Relaxed structures: Fd-3m Gd2Sn2O7(110) on Fd-3m Si(110)

1 cell of Gd2Sn2O7(110) on 4 of Si(110), with [1-10] along [1-10]; the film is strained by +4.1% and +4.1% in the plane and −2.6% along its normal. The learned potential PET-MAD placed the film on the substrate, for up to three pairs of terminations. DFT then relaxed up to 6 Å on each side of the interface, with the rest of the substrate held and the rest of the film rigid, and the same atoms of each slab alone.

The strained slab of Fd-3m Gd2Sn2O7(110) alone (20 Gd, 70 O and 20 Sn atoms), relaxed in r2SCAN+rVV10:
110
Lattice="7.6806 0 0 0 10.862 0 0 0 32" pbc="T T F"
O 0.798 1.119 6.891
O 4.295 1.119 6.899
Sn 2.546 0.019 7.144
Gd 6.395 10.699 7.176
O 1.001 9.423 7.323
O 4.08 9.415 7.313
O 6.383 8.83 8.593
O 6.386 3.932 8.765
O 6.39 1.067 8.89
Gd 0.633 2.524 8.857
Gd 4.46 2.514 8.851
O 2.549 3.693 8.907
Sn 0.697 8.197 8.878
Sn 4.388 8.186 8.867
O 2.54 0.806 8.95
O 2.537 7.305 8.956
O 4.816 6.585 10.04
O 0.248 6.635 10.099
Sn 6.384 5.198 10.397
Gd 2.58 5.295 10.401
O 4.224 9.45 10.422
O 0.853 9.459 10.439
Sn 2.542 10.779 10.707
Gd 6.391 10.855 10.789
O 0.917 1.242 10.945
O 4.172 1.243 10.937
O 0.359 4.018 10.898
O 4.723 4.024 10.905
O 6.397 6.212 12.298
O 2.527 6.705 12.349
O 6.381 1.708 12.417
Sn 0.641 2.656 12.41
Sn 4.44 2.651 12.41
Gd 0.54 7.913 12.39
Gd 4.422 8.037 12.445
O 2.58 9.783 12.425
O 2.541 3.516 12.461
O 6.363 9.303 12.459
O 0.934 1.254 13.916
O 4.139 1.254 13.913
O 0.298 3.979 13.917
O 4.777 3.979 13.914
Gd 2.535 5.334 14.193
Sn 6.378 5.334 14.19
Sn 2.537 10.762 14.189
Gd 6.378 10.761 14.189
O 0.301 6.685 14.465
O 4.778 6.688 14.464
O 0.933 9.409 14.461
O 4.138 9.409 14.463
O 2.538 0.857 15.985
O 6.377 1.289 15.986
Gd 0.616 2.616 15.985
Gd 4.459 2.616 15.984
O 2.538 3.945 15.984
O 6.376 4.375 15.985
O 2.537 7.092 15.983
Sn 0.618 8.049 15.985
Sn 4.457 8.048 15.986
O 6.378 9.005 15.986
O 0.299 6.684 17.504
O 4.774 6.685 17.508
O 0.937 9.411 17.506
O 4.138 9.41 17.508
Gd 2.538 5.33 17.78
Sn 6.377 5.331 17.78
Sn 2.537 10.765 17.782
Gd 6.375 10.765 17.784
O 0.937 1.257 18.055
O 4.141 1.254 18.057
O 0.298 3.978 18.054
O 4.774 3.978 18.053
O 6.378 1.661 19.575
Sn 0.617 2.617 19.578
Sn 4.458 2.618 19.577
O 2.538 3.574 19.578
O 6.378 6.288 19.576
O 2.537 6.72 19.578
Gd 0.619 8.047 19.576
Gd 4.456 8.047 19.576
O 6.378 9.376 19.576
O 2.536 9.806 19.576
O 0.9 1.249 21.055
O 4.174 1.249 21.055
O 0.328 4.017 21.064
O 4.747 4.018 21.062
Gd 6.377 10.85 21.223
Sn 2.537 10.795 21.299
Sn 6.378 5.248 21.536
Gd 2.538 5.257 21.494
O 0.86 9.468 21.547
O 4.215 9.469 21.547
O 0.247 6.666 21.836
O 4.826 6.667 21.834
O 2.537 0.88 23.027
O 2.536 3.715 22.998
O 2.537 7.285 23.026
O 6.376 1.129 23.064
Gd 0.617 2.577 23.096
Gd 4.455 2.577 23.097
Sn 0.699 8.195 23.108
Sn 4.377 8.195 23.108
O 6.375 4.006 23.203
O 6.378 8.873 23.348
O 1 9.441 24.657
O 4.074 9.439 24.659
Sn 2.537 0.053 24.821
Gd 6.382 10.777 24.757
O 0.769 1.147 25.059
O 4.303 1.15 25.061
